Relaxed point defects in SnIrSe (P21)

Each is one defect in a periodic cell, named by the atoms that it adds and removes. Nearby atoms may have rearranged, and its site needn't be the most stable one. Unless it was free, the lattice is the bulk crystal's, which may come from another functional.

One Sn vacancy (Ir16Se16Sn15, charge +2), loosely relaxed in r2SCAN:
47
Lattice="-3.746 6.3818 -5.8999 -3.746 -6.3818 -5.8999 -9.161 6.3818 6.0264" pbc="T T T"
Se -9.457 1.678 -9.571
Ir -7.4 0.882 -8.48
Sn -4.353 -3.202 -6.658
Sn -4.3 3.15 -6.661
Sn -10.773 3.171 -6.605
Se -7.767 1.726 -6.272
Ir -5.489 0.869 -6.074
Ir -8.379 4.052 -5.682
Se -6.124 -1.469 -5.479
Se -12.522 4.89 -5.409
Se -6.059 4.926 -5.435
Sn -9.603 -0.024 -5.119
Sn -9.597 6.337 -5.093
Se -5.694 1.654 -3.677
Se -12.162 1.656 -3.586
Se -12.168 8.029 -3.627
Sn -2.686 -3.241 -3.388
Sn -2.661 3.139 -3.394
Sn -9.128 3.149 -3.311
Ir -6.641 -2.306 -3.232
Ir -13.107 4.06 -3.188
Ir -6.647 4.059 -3.231
Ir -3.559 0.859 -2.602
Ir -10.034 7.255 -2.555
Sn -7.518 -0.02 -2.459
Ir -10.026 0.87 -2.534
Sn -7.533 6.345 -2.463
Sn -14.031 6.354 -2.45
Se -4.497 -1.528 -2.17
Se -4.505 4.842 -2.201
Se -10.962 4.84 -2.113
Sn -7.053 3.164 -0.688
Se -4.039 1.737 -0.362
Se -10.539 8.064 -0.303
Se -10.585 1.589 -0.243
Ir -8.241 0.879 -0.113
Ir -1.809 0.892 -0.125
Ir -8.216 7.278 -0.106
Ir -4.662 4.054 0.21
Ir -11.11 4.032 0.275
Ir -11.032 10.347 0.259
Se -8.831 4.889 0.49
Sn -12.305 6.32 0.874
Sn -5.381 3.158 2.577
Ir -9.356 4.046 2.74
Sn -10.241 6.331 3.515
Se -7.205 4.825 3.791

One Sn vacancy (Ir16Se16Sn15, charge -2), relaxed in r2SCAN:
47
Lattice="-3.746 6.3818 -5.8999 -3.746 -6.3818 -5.8999 -9.161 6.3818 6.0264" pbc="T T T"
Se -9.365 1.659 -9.591
Ir -7.313 0.809 -8.487
Sn -4.374 3.166 -6.735
Sn -4.353 -3.216 -6.598
Sn -10.788 3.189 -6.595
Se -7.814 1.703 -6.275
Ir -5.503 0.888 -6.091
Ir -8.454 4.082 -5.66
Se -6.149 -1.488 -5.482
Se -6.14 4.879 -5.487
Se -12.6 4.892 -5.419
Sn -9.611 -0.026 -5.09
Sn -9.603 6.364 -5.097
Sn -16.06 6.356 -5.008
Se -5.697 1.652 -3.69
Se -12.153 1.648 -3.6
Se -12.142 8.045 -3.622
Sn -2.665 3.125 -3.371
Sn -9.127 3.157 -3.314
Ir -6.634 -2.312 -3.226
Ir -6.629 4.055 -3.215
Ir -13.066 4.077 -3.15
Ir -3.586 0.822 -2.619
Ir -10.004 7.238 -2.553
Sn -7.492 -0.031 -2.463
Ir -9.999 0.856 -2.549
Sn -7.492 6.373 -2.472
Sn -13.985 6.377 -2.428
Se -4.447 -1.629 -2.201
Se -4.478 4.871 -2.17
Se -10.942 4.852 -2.107
Sn -7.066 3.202 -0.678
Se -4.068 1.688 -0.355
Se -10.531 1.704 -0.277
Se -10.533 8.061 -0.277
Ir -1.761 0.868 -0.193
Ir -8.204 0.89 -0.126
Ir -8.201 7.28 -0.118
Ir -11.18 4.045 0.192
Ir -4.713 4.06 0.253
Ir -11.157 10.442 0.311
Se -8.862 4.882 0.481
Sn -12.337 6.288 0.874
Sn -5.376 3.152 2.597
Ir -9.221 4.035 2.754
Sn -10.267 6.251 3.492
Se -7.183 4.849 3.827

One Sn vacancy (Ir16Se16Sn15, charge -4), relaxed in r2SCAN:
47
Lattice="-3.746 6.3818 -5.8999 -3.746 -6.3818 -5.8999 -9.161 6.3818 6.0264" pbc="T T T"
Se -9.346 1.678 -9.583
Ir -7.303 0.792 -8.477
Sn -4.373 3.162 -6.756
Sn -4.307 -3.207 -6.605
Sn -10.786 3.188 -6.593
Se -7.8 1.701 -6.287
Ir -5.486 0.88 -6.086
Ir -8.457 4.083 -5.671
Se -6.147 -1.51 -5.491
Se -6.123 4.868 -5.485
Se -12.596 4.888 -5.414
Sn -9.596 -0.026 -5.083
Sn -9.598 6.367 -5.091
Sn -16.046 6.371 -4.99
Se -5.711 1.65 -3.688
Se -12.17 1.638 -3.594
Se -12.166 8.074 -3.626
Sn -2.703 3.14 -3.365
Sn -9.16 3.171 -3.327
Ir -6.644 -2.318 -3.208
Ir -6.669 4.039 -3.225
Ir -13.114 4.064 -3.155
Ir -3.598 0.831 -2.628
Ir -10.006 7.248 -2.565
Sn -7.498 -0.034 -2.46
Ir -10 0.869 -2.547
Sn -7.492 6.378 -2.484
Sn -13.999 6.379 -2.432
Se -4.439 -1.632 -2.205
Se -4.515 4.871 -2.161
Se -10.962 4.854 -2.121
Sn -7.057 3.195 -0.693
Se -10.514 1.726 -0.269
Se -4.056 1.681 -0.341
Se -10.532 8.059 -0.283
Ir -1.735 0.873 -0.188
Ir -8.195 0.888 -0.125
Ir -8.185 7.279 -0.116
Ir -11.11 4.068 0.208
Ir -4.727 4.035 0.264
Ir -11.157 10.443 0.314
Se -8.827 4.881 0.476
Sn -12.325 6.269 0.894
Sn -5.373 3.164 2.614
Ir -9.242 4.037 2.73
Sn -10.302 6.223 3.485
Se -7.179 4.858 3.823

One Sn vacancy (Ir16Se16Sn15, charge +1, atomic moments summing to 0.8 μB), relaxed in r2SCAN:
47
Lattice="-3.746 6.3818 -5.8999 -3.746 -6.3818 -5.8999 -9.161 6.3818 6.0264" pbc="T T T"
Se -9.463 1.666 -9.575
Ir -7.402 0.885 -8.489
Sn -4.333 -3.224 -6.663
Sn -4.309 3.157 -6.654
Sn -10.77 3.175 -6.597
Se -7.776 1.722 -6.276
Ir -5.492 0.867 -6.082
Ir -8.39 4.06 -5.676
Se -6.117 -1.487 -5.487
Se -6.063 4.916 -5.452
Se -12.525 4.891 -5.418
Sn -9.604 -0.022 -5.109
Sn -9.603 6.347 -5.098
Se -5.694 1.657 -3.681
Se -12.152 1.654 -3.597
Se -12.166 8.03 -3.636
Sn -2.681 -3.243 -3.387
Sn -2.664 3.139 -3.393
Sn -9.131 3.15 -3.311
Ir -6.639 -2.312 -3.232
Ir -13.109 4.062 -3.187
Ir -6.649 4.061 -3.234
Ir -3.555 0.858 -2.599
Ir -10.039 7.248 -2.556
Sn -7.517 -0.019 -2.472
Ir -10.023 0.872 -2.529
Sn -7.539 6.347 -2.468
Sn -14.039 6.357 -2.461
Se -4.495 -1.527 -2.169
Se -4.51 4.843 -2.193
Se -10.965 4.831 -2.108
Sn -7.053 3.173 -0.692
Se -4.046 1.724 -0.347
Se -10.535 8.066 -0.303
Se -10.589 1.576 -0.219
Ir -8.226 0.888 -0.131
Ir -1.801 0.899 -0.137
Ir -8.212 7.279 -0.11
Ir -4.675 4.061 0.217
Ir -11.115 4.043 0.284
Ir -11.038 10.351 0.263
Se -8.829 4.888 0.489
Sn -12.309 6.33 0.881
Sn -5.383 3.155 2.579
Ir -9.353 4.049 2.743
Sn -10.207 6.34 3.55
Se -7.2 4.825 3.796

One Sn vacancy (Ir16Se16Sn15, charge -1, atomic moments summing to 0.8 μB), loosely relaxed in r2SCAN:
47
Lattice="-3.746 6.3818 -5.8999 -3.746 -6.3818 -5.8999 -9.161 6.3818 6.0264" pbc="T T T"
Se -9.387 1.661 -9.588
Ir -7.339 0.797 -8.472
Sn -4.366 3.169 -6.744
Sn -4.365 -3.23 -6.581
Sn -10.787 3.181 -6.595
Se -7.822 1.701 -6.254
Ir -5.511 0.89 -6.099
Ir -8.454 4.075 -5.661
Se -6.145 -1.485 -5.48
Se -6.141 4.874 -5.496
Se -12.607 4.898 -5.414
Sn -9.617 -0.025 -5.087
Sn -9.601 6.368 -5.095
Sn -16.08 6.345 -4.996
Se -5.693 1.661 -3.696
Se -12.153 1.641 -3.597
Se -12.126 8.057 -3.618
Sn -2.655 3.125 -3.365
Sn -9.113 3.136 -3.309
Ir -6.637 -2.301 -3.225
Ir -6.625 4.064 -3.224
Ir -13.035 4.086 -3.143
Ir -3.585 0.824 -2.626
Sn -7.485 -0.016 -2.456
Ir -10.014 0.848 -2.525
Sn -7.489 6.374 -2.476
Ir -10.005 7.242 -2.54
Sn -13.985 6.381 -2.43
Se -4.443 -1.637 -2.206
Se -4.481 4.85 -2.169
Se -10.924 4.868 -2.131
Sn -7.06 3.19 -0.689
Se -4.073 1.687 -0.362
Se -10.526 8.074 -0.274
Ir -1.775 0.858 -0.194
Se -10.536 1.707 -0.246
Ir -8.212 0.888 -0.116
Ir -8.205 7.273 -0.121
Ir -11.2 4.054 0.151
Ir -4.704 4.064 0.246
Ir -11.161 10.443 0.321
Se -8.862 4.874 0.452
Sn -12.343 6.303 0.861
Sn -5.366 3.145 2.591
Ir -9.189 4.054 2.736
Sn -10.264 6.256 3.49
Se -7.176 4.838 3.839

One Sn vacancy (Ir16Se16Sn15, charge -3, atomic moments summing to 0.8 μB), relaxed in r2SCAN:
47
Lattice="-3.746 6.3818 -5.8999 -3.746 -6.3818 -5.8999 -9.161 6.3818 6.0264" pbc="T T T"
Se -9.372 1.671 -9.589
Ir -7.318 0.809 -8.482
Sn -4.372 3.16 -6.747
Sn -4.315 -3.215 -6.615
Sn -10.786 3.182 -6.594
Se -7.81 1.703 -6.271
Ir -5.499 0.879 -6.091
Ir -8.452 4.085 -5.662
Se -6.133 -1.507 -5.486
Se -6.129 4.87 -5.488
Se -12.592 4.885 -5.426
Sn -9.606 -0.018 -5.079
Sn -9.601 6.368 -5.091
Sn -16.054 6.366 -5.007
Se -5.702 1.658 -3.692
Se -12.165 1.64 -3.594
Se -12.164 8.061 -3.619
Sn -2.673 3.125 -3.379
Sn -9.146 3.161 -3.318
Ir -6.642 -2.306 -3.219
Ir -13.092 4.064 -3.164
Ir -6.649 4.057 -3.215
Ir -3.595 0.834 -2.614
Ir -10.009 7.244 -2.563
Sn -7.496 -0.02 -2.46
Ir -10.003 0.862 -2.542
Sn -7.499 6.378 -2.472
Sn -13.989 6.365 -2.428
Se -4.444 -1.631 -2.2
Se -4.484 4.852 -2.174
Se -10.949 4.845 -2.117
Sn -7.058 3.195 -0.683
Se -10.518 1.721 -0.266
Se -4.067 1.691 -0.345
Se -10.534 8.062 -0.284
Ir -1.755 0.874 -0.191
Ir -8.198 0.888 -0.119
Ir -8.196 7.277 -0.111
Ir -11.133 4.062 0.206
Ir -4.71 4.062 0.254
Ir -11.154 10.446 0.305
Se -8.838 4.875 0.481
Sn -12.327 6.278 0.892
Sn -5.381 3.16 2.602
Ir -9.245 4.032 2.741
Sn -10.289 6.231 3.49
Se -7.182 4.851 3.815

One Ir vacancy (Ir15Se16Sn16, charge +1), relaxed in r2SCAN:
47
Lattice="-3.746 6.3818 -5.8999 -3.746 -6.3818 -5.8999 -9.161 6.3818 6.0264" pbc="T T T"
Se -9.441 1.653 -9.569
Ir -7.281 0.91 -8.556
Sn -4.284 -3.241 -6.611
Sn -10.791 3.154 -6.567
Sn -4.342 3.156 -6.642
Se -7.818 1.7 -6.289
Ir -5.527 0.873 -6.092
Ir -8.444 4.058 -5.663
Se -6.132 -1.504 -5.481
Se -6.136 4.882 -5.475
Se -12.591 4.883 -5.379
Sn -9.609 -0.043 -5.1
Sn -9.626 6.356 -5.103
Sn -16.03 6.342 -5.05
Se -5.697 1.65 -3.674
Se -12.139 1.622 -3.6
Se -12.157 8.053 -3.612
Sn -2.628 -3.172 -3.545
Sn -2.657 3.151 -3.355
Sn -9.133 3.148 -3.303
Ir -6.639 -2.328 -3.234
Ir -6.631 4.062 -3.225
Ir -13.014 4.064 -3.114
Ir -10.011 0.836 -2.55
Ir -3.55 0.85 -2.6
Ir -10.021 7.244 -2.561
Sn -7.519 -0.037 -2.453
Sn -7.515 6.352 -2.468
Sn -13.966 6.363 -2.43
Se -4.503 -1.563 -2.165
Se -4.498 4.841 -2.165
Se -10.886 4.897 -2.128
Sn -7.132 3.208 -0.656
Se -4.069 1.687 -0.36
Se -10.608 1.684 -0.332
Se -10.521 8.027 -0.292
Ir -1.768 0.863 -0.167
Ir -8.256 0.888 -0.099
Ir -8.222 7.229 -0.108
Ir -4.691 4.053 0.208
Ir -11.133 10.408 0.312
Se -8.963 4.871 0.48
Sn -12.372 6.391 0.896
Sn -5.374 3.156 2.583
Ir -9.314 4.015 2.793
Sn -10.217 6.304 3.512
Se -7.16 4.824 3.8

One Ir vacancy (Ir15Se16Sn16, charge -1), relaxed in r2SCAN:
47
Lattice="-3.746 6.3818 -5.8999 -3.746 -6.3818 -5.8999 -9.161 6.3818 6.0264" pbc="T T T"
Se -9.453 1.733 -9.564
Sn -4.363 -3.185 -6.642
Sn -10.77 3.164 -6.59
Sn -4.349 3.154 -6.629
Se -7.758 1.696 -6.424
Ir -5.426 0.855 -6.01
Ir -8.425 4.064 -5.659
Se -6.128 -1.476 -5.482
Se -6.12 4.877 -5.458
Se -12.581 4.884 -5.407
Sn -9.53 0.047 -5.158
Sn -9.596 6.349 -5.077
Sn -15.992 6.409 -5.136
Se -12.161 1.64 -3.614
Se -5.704 1.634 -3.644
Se -12.16 8.015 -3.612
Sn -2.727 -3.457 -3.419
Sn -9.136 3.155 -3.329
Sn -2.731 3.154 -3.345
Ir -6.667 -2.325 -3.234
Ir -6.647 4.042 -3.207
Ir -13.156 4.095 -3.147
Ir -3.554 0.826 -2.575
Ir -10.012 0.868 -2.579
Sn -7.516 -0.033 -2.461
Sn -7.481 6.381 -2.483
Ir -10.019 7.251 -2.542
Sn -14.09 6.417 -2.389
Se -4.487 -1.6 -2.174
Se -4.532 4.822 -2.164
Se -10.99 4.857 -2.096
Sn -7.054 3.181 -0.673
Se -10.486 1.714 -0.339
Se -4.044 1.678 -0.323
Se -10.514 8.071 -0.277
Ir -8.204 0.877 -0.111
Ir -1.729 0.883 -0.134
Ir -8.202 7.261 -0.117
Ir -4.685 4.068 0.225
Ir -11.144 4.048 0.315
Ir -11.147 10.453 0.324
Se -8.84 4.885 0.492
Sn -12.289 6.336 0.906
Sn -5.397 3.154 2.574
Ir -9.382 4.013 2.744
Sn -10.245 6.31 3.503
Se -7.223 4.832 3.795

One Ir vacancy (Ir15Se16Sn16, charge -3), relaxed in r2SCAN:
47
Lattice="-3.746 6.3818 -5.8999 -3.746 -6.3818 -5.8999 -9.161 6.3818 6.0264" pbc="T T T"
Se -9.468 1.693 -9.526
Sn -4.336 3.15 -6.67
Sn -4.338 -3.185 -6.637
Sn -10.758 3.161 -6.591
Se -7.794 1.685 -6.422
Ir -5.424 0.853 -6.045
Ir -8.423 4.076 -5.639
Se -6.128 -1.481 -5.482
Se -12.577 4.878 -5.408
Se -6.107 4.868 -5.449
Sn -9.508 0.046 -5.151
Sn -9.591 6.353 -5.074
Sn -15.958 6.375 -5.031
Se -5.712 1.635 -3.668
Se -12.156 1.637 -3.614
Se -12.186 8.006 -3.604
Sn -2.734 -3.394 -3.399
Sn -2.727 3.158 -3.361
Sn -9.154 3.163 -3.326
Ir -6.681 -2.318 -3.227
Ir -6.657 4.028 -3.198
Ir -13.168 4.09 -3.157
Ir -10.001 0.864 -2.575
Ir -3.57 0.854 -2.57
Ir -10.022 7.238 -2.567
Sn -7.51 -0.025 -2.461
Sn -14.229 6.412 -2.483
Sn -7.489 6.379 -2.495
Se -4.535 4.814 -2.159
Se -4.512 -1.537 -2.147
Se -10.999 4.866 -2.116
Sn -7.042 3.174 -0.673
Se -10.491 1.7 -0.322
Se -4.02 1.68 -0.305
Se -10.512 8.048 -0.277
Ir -8.193 0.875 -0.107
Ir -1.705 0.876 -0.128
Ir -8.177 7.255 -0.116
Ir -4.684 4.056 0.242
Ir -11.109 4.062 0.316
Ir -11.139 10.429 0.312
Se -8.818 4.889 0.471
Sn -12.287 6.337 0.897
Sn -5.405 3.153 2.583
Ir -9.365 4.04 2.712
Sn -10.245 6.317 3.507
Se -7.203 4.844 3.793

One Ir vacancy (Ir15Se16Sn16, charge -2, atomic moments summing to 0.8 μB), relaxed in r2SCAN:
47
Lattice="-3.746 6.3818 -5.8999 -3.746 -6.3818 -5.8999 -9.161 6.3818 6.0264" pbc="T T T"
Se -9.458 1.715 -9.546
Sn -4.356 -3.18 -6.639
Sn -4.341 3.15 -6.65
Sn -10.765 3.157 -6.587
Se -7.78 1.69 -6.423
Ir -5.427 0.855 -6.028
Ir -8.426 4.072 -5.65
Se -6.131 -1.475 -5.477
Se -6.114 4.874 -5.457
Se -12.578 4.882 -5.409
Sn -9.517 0.047 -5.156
Sn -15.97 6.393 -5.064
Sn -9.592 6.355 -5.076
Se -5.705 1.633 -3.656
Se -12.157 1.639 -3.618
Se -12.174 8.004 -3.608
Sn -2.727 -3.405 -3.401
Sn -2.729 3.157 -3.355
Sn -9.145 3.157 -3.329
Ir -6.677 -2.322 -3.226
Ir -6.651 4.032 -3.206
Ir -13.162 4.094 -3.153
Ir -3.557 0.838 -2.575
Ir -10.01 0.867 -2.576
Ir -10.021 7.24 -2.551
Sn -7.515 -0.026 -2.466
Sn -7.481 6.38 -2.491
Sn -14.173 6.418 -2.443
Se -4.503 -1.565 -2.161
Se -4.534 4.814 -2.158
Se -10.995 4.858 -2.105
Sn -7.046 3.177 -0.675
Se -10.493 1.704 -0.329
Se -4.027 1.678 -0.316
Se -10.513 8.059 -0.277
Ir -8.2 0.877 -0.112
Ir -1.711 0.879 -0.133
Ir -8.192 7.253 -0.118
Ir -4.685 4.059 0.237
Ir -11.129 4.055 0.316
Ir -11.141 10.441 0.314
Se -8.828 4.883 0.481
Sn -12.289 6.34 0.897
Sn -5.402 3.148 2.581
Ir -9.367 4.025 2.729
Sn -10.238 6.314 3.504
Se -7.209 4.838 3.794

One Se vacancy (Ir16Se15Sn16, charge +2), loosely relaxed in r2SCAN:
47
Lattice="-3.746 6.3818 -5.8999 -3.746 -6.3818 -5.8999 -9.161 6.3818 6.0264" pbc="T T T"
Se -9.415 1.644 -9.546
Ir -7.294 0.784 -8.539
Sn -4.359 -3.187 -6.653
Sn -4.339 3.143 -6.663
Sn -10.71 3.158 -6.567
Ir -5.508 0.85 -6.101
Ir -8.402 4.167 -5.63
Se -6.164 -1.448 -5.485
Se -6.11 4.899 -5.489
Se -12.569 4.854 -5.43
Sn -16.068 6.346 -5.093
Sn -9.634 6.394 -5.095
Sn -9.727 -0.115 -5.035
Se -5.728 1.64 -3.731
Se -12.154 1.66 -3.627
Se -12.146 8.045 -3.622
Sn -9.129 3.137 -3.351
Sn -2.678 3.15 -3.369
Sn -2.655 -3.281 -3.328
Ir -6.632 4.04 -3.254
Ir -6.616 -2.333 -3.231
Ir -13.084 4.047 -3.174
Ir -10.021 0.864 -2.55
Ir -3.565 0.857 -2.615
Ir -10.012 7.238 -2.557
Sn -7.519 -0.057 -2.47
Sn -7.518 6.324 -2.475
Sn -13.944 6.336 -2.433
Se -4.506 4.83 -2.179
Se -4.49 -1.559 -2.138
Se -10.954 4.82 -2.101
Sn -7.064 3.157 -0.714
Se -10.515 1.706 -0.282
Se -4.081 1.704 -0.346
Se -10.526 8.075 -0.316
Ir -1.755 0.897 -0.163
Ir -8.226 0.863 -0.128
Ir -8.213 7.266 -0.128
Ir -4.707 4.076 0.23
Ir -11.16 4.059 0.304
Ir -11.136 10.434 0.3
Se -8.852 4.88 0.472
Sn -12.316 6.333 0.924
Sn -5.353 3.146 2.61
Ir -9.34 4.062 2.732
Sn -10.219 6.354 3.499
Se -7.207 4.827 3.802

One Se vacancy (Ir16Se15Sn16, charge -2), loosely relaxed in r2SCAN:
47
Lattice="-3.746 6.3818 -5.8999 -3.746 -6.3818 -5.8999 -9.161 6.3818 6.0264" pbc="T T T"
Se -9.469 1.638 -9.561
Ir -7.297 0.877 -8.52
Sn -4.355 3.171 -6.659
Sn -4.362 -3.177 -6.617
Sn -10.769 3.138 -6.588
Se -7.825 1.673 -6.24
Ir -5.5 0.877 -6.063
Ir -8.515 3.988 -5.623
Se -6.233 4.869 -5.618
Se -6.137 -1.52 -5.382
Se -12.586 4.871 -5.418
Sn -9.608 -0.057 -5.091
Sn -9.616 6.313 -5.124
Sn -16.074 6.369 -5.032
Se -5.662 1.645 -3.667
Se -12.122 1.639 -3.62
Se -12.144 8.043 -3.628
Sn -2.689 3.219 -3.387
Sn -2.762 -3.088 -3.286
Sn -9.127 3.13 -3.308
Ir -6.646 -2.435 -3.155
Ir -6.64 4.04 -3.248
Ir -13.097 4.064 -3.148
Ir -3.487 0.946 -2.612
Ir -10.012 7.237 -2.562
Ir -9.994 0.827 -2.547
Sn -7.529 6.318 -2.477
Sn -7.449 -0.127 -2.416
Sn -13.968 6.372 -2.397
Se -4.468 4.863 -2.21
Se -10.957 4.832 -2.091
Sn -7.079 3.154 -0.738
Se -4.071 1.708 -0.369
Se -10.53 1.69 -0.287
Se -10.527 8.065 -0.301
Ir -1.764 0.894 -0.19
Ir -8.224 0.865 -0.125
Ir -8.217 7.245 -0.119
Ir -4.792 4.029 0.167
Ir -11.157 4.064 0.327
Ir -11.155 10.454 0.288
Se -8.846 4.87 0.468
Sn -12.323 6.353 0.916
Sn -5.343 3.14 2.541
Ir -9.341 4.062 2.726
Sn -10.208 6.359 3.492
Se -7.193 4.824 3.8

One Se vacancy (Ir16Se15Sn16, charge -4), loosely relaxed in r2SCAN:
47
Lattice="-3.746 6.3818 -5.8999 -3.746 -6.3818 -5.8999 -9.161 6.3818 6.0264" pbc="T T T"
Se -9.465 1.655 -9.586
Ir -7.304 0.928 -8.555
Sn -4.373 3.179 -6.673
Sn -4.35 -3.185 -6.621
Sn -10.742 3.152 -6.624
Se -7.823 1.691 -6.262
Ir -5.476 0.877 -6.058
Ir -8.54 3.972 -5.57
Se -6.246 4.857 -5.576
Se -6.121 -1.52 -5.403
Se -12.582 4.858 -5.422
Sn -9.591 -0.044 -5.105
Sn -9.61 6.291 -5.115
Sn -16.07 6.382 -5.026
Se -12.124 1.649 -3.621
Se -5.675 1.634 -3.646
Se -12.155 8.036 -3.614
Sn -2.693 3.208 -3.387
Sn -9.087 3.108 -3.282
Sn -2.915 -2.845 -3.226
Ir -6.706 -2.446 -3.207
Ir -6.609 4.01 -3.162
Ir -13.108 4.07 -3.149
Ir -9.976 0.811 -2.557
Ir -3.469 0.914 -2.641
Ir -10.005 7.227 -2.566
Sn -7.513 6.307 -2.471
Sn -7.453 -0.141 -2.411
Sn -14 6.385 -2.407
Se -4.422 4.889 -2.205
Se -10.951 4.816 -2.101
Sn -7.059 3.137 -0.703
Se -4.077 1.676 -0.386
Se -10.529 1.677 -0.291
Se -10.527 8.065 -0.307
Ir -1.76 0.888 -0.203
Ir -8.21 0.852 -0.106
Ir -8.209 7.257 -0.125
Ir -4.772 4.031 0.169
Ir -11.137 4.048 0.306
Ir -11.162 10.452 0.288
Se -8.838 4.863 0.463
Sn -12.315 6.33 0.908
Sn -5.375 3.13 2.534
Ir -9.341 4.046 2.714
Sn -10.208 6.335 3.486
Se -7.193 4.815 3.796

One Se vacancy (Ir16Se15Sn16, charge +1, atomic moments summing to 0.8 μB), loosely relaxed in r2SCAN:
47
Lattice="-3.746 6.3818 -5.8999 -3.746 -6.3818 -5.8999 -9.161 6.3818 6.0264" pbc="T T T"
Se -9.465 1.666 -9.556
Ir -7.327 0.763 -8.621
Sn -4.356 -3.194 -6.652
Sn -4.327 3.121 -6.665
Sn -10.714 3.167 -6.567
Ir -5.414 0.825 -6.054
Ir -8.41 4.176 -5.628
Se -6.128 -1.467 -5.473
Se -6.107 4.879 -5.484
Se -12.57 4.861 -5.425
Sn -16.066 6.339 -5.108
Sn -9.637 6.407 -5.092
Sn -9.708 -0.095 -5.046
Se -5.754 1.661 -3.703
Se -12.156 1.659 -3.623
Se -12.16 8.025 -3.616
Sn -2.682 3.152 -3.377
Sn -2.656 -3.305 -3.346
Sn -9.137 3.143 -3.345
Ir -6.636 -2.321 -3.223
Ir -13.095 4.052 -3.171
Ir -6.655 4.059 -3.234
Ir -10.019 0.86 -2.557
Ir -3.561 0.858 -2.619
Ir -10.02 7.238 -2.552
Sn -7.511 -0.033 -2.465
Sn -7.52 6.351 -2.482
Sn -13.985 6.333 -2.389
Se -4.506 4.832 -2.189
Se -4.492 -1.567 -2.145
Se -10.964 4.818 -2.097
Sn -7.061 3.166 -0.709
Se -4.078 1.708 -0.354
Se -10.517 1.701 -0.293
Se -10.513 8.075 -0.307
Ir -1.758 0.889 -0.176
Ir -8.229 0.872 -0.123
Ir -8.204 7.271 -0.128
Ir -4.697 4.093 0.23
Ir -11.145 4.054 0.304
Ir -11.132 10.437 0.292
Se -8.838 4.878 0.478
Sn -12.283 6.328 0.924
Sn -5.36 3.143 2.604
Ir -9.343 4.047 2.736
Sn -10.222 6.339 3.499
Se -7.202 4.82 3.795

One Se vacancy (Ir16Se15Sn16, charge -1, atomic moments summing to 0.9 μB), loosely relaxed in r2SCAN:
47
Lattice="-3.746 6.3818 -5.8999 -3.746 -6.3818 -5.8999 -9.161 6.3818 6.0264" pbc="T T T"
Se -9.47 1.62 -9.568
Ir -7.312 0.873 -8.51
Sn -4.364 3.182 -6.653
Sn -4.357 -3.185 -6.63
Sn -10.791 3.136 -6.581
Se -7.827 1.675 -6.236
Ir -5.506 0.881 -6.071
Ir -8.525 3.994 -5.643
Se -6.241 4.873 -5.617
Se -6.112 -1.511 -5.384
Se -12.591 4.88 -5.424
Sn -9.604 -0.047 -5.087
Sn -9.619 6.32 -5.124
Sn -16.077 6.361 -5.033
Se -5.665 1.651 -3.674
Se -12.124 1.633 -3.621
Se -12.152 8.037 -3.627
Sn -2.681 3.223 -3.383
Sn -2.72 -3.166 -3.342
Sn -9.127 3.129 -3.318
Ir -6.643 -2.421 -3.159
Ir -6.639 4.042 -3.247
Ir -13.086 4.063 -3.158
Ir -3.495 0.959 -2.611
Ir -10.028 7.232 -2.559
Ir -9.997 0.831 -2.545
Sn -7.54 6.316 -2.478
Sn -7.454 -0.102 -2.422
Sn -13.97 6.359 -2.396
Se -4.478 4.849 -2.191
Se -10.954 4.828 -2.097
Sn -7.054 3.161 -0.721
Se -4.065 1.707 -0.363
Se -10.532 1.688 -0.287
Se -10.529 8.063 -0.296
Ir -1.763 0.892 -0.191
Ir -8.222 0.875 -0.125
Ir -8.222 7.239 -0.12
Ir -4.732 4.048 0.206
Ir -11.161 4.068 0.32
Ir -11.155 10.451 0.29
Se -8.845 4.87 0.469
Sn -12.321 6.362 0.915
Sn -5.363 3.135 2.566
Ir -9.341 4.064 2.731
Sn -10.211 6.363 3.49
Se -7.202 4.828 3.803

One Se vacancy (Ir16Se15Sn16, charge -3, atomic moments summing to 0.9 μB), loosely relaxed in r2SCAN:
47
Lattice="-3.746 6.3818 -5.8999 -3.746 -6.3818 -5.8999 -9.161 6.3818 6.0264" pbc="T T T"
Se -9.462 1.648 -9.577
Ir -7.303 0.904 -8.534
Sn -4.361 3.177 -6.667
Sn -4.356 -3.178 -6.616
Sn -10.765 3.139 -6.601
Se -7.823 1.675 -6.25
Ir -5.488 0.878 -6.057
Ir -8.521 3.985 -5.617
Se -6.231 4.865 -5.588
Se -6.133 -1.519 -5.388
Se -12.583 4.867 -5.418
Sn -9.601 -0.055 -5.097
Sn -9.611 6.31 -5.122
Sn -16.069 6.377 -5.023
Se -5.667 1.639 -3.655
Se -12.127 1.639 -3.621
Se -12.152 8.035 -3.622
Sn -2.693 3.216 -3.389
Sn -9.113 3.122 -3.306
Sn -2.866 -2.926 -3.228
Ir -6.673 -2.44 -3.173
Ir -6.629 4.027 -3.211
Ir -13.102 4.064 -3.149
Ir -9.986 0.822 -2.553
Ir -3.474 0.93 -2.631
Ir -10.009 7.229 -2.568
Sn -7.52 6.318 -2.477
Sn -7.45 -0.131 -2.416
Sn -13.988 6.377 -2.404
Se -4.446 4.873 -2.207
Se -10.953 4.824 -2.096
Sn -7.069 3.146 -0.723
Se -4.07 1.69 -0.377
Se -10.531 1.681 -0.287
Se -10.528 8.064 -0.306
Ir -1.758 0.891 -0.199
Ir -8.219 0.861 -0.118
Ir -8.215 7.247 -0.122
Ir -4.782 4.027 0.167
Ir -11.144 4.048 0.321
Ir -11.154 10.455 0.288
Se -8.842 4.863 0.465
Sn -12.316 6.337 0.909
Sn -5.356 3.13 2.536
Ir -9.335 4.048 2.718
Sn -10.207 6.337 3.489
Se -7.189 4.816 3.797
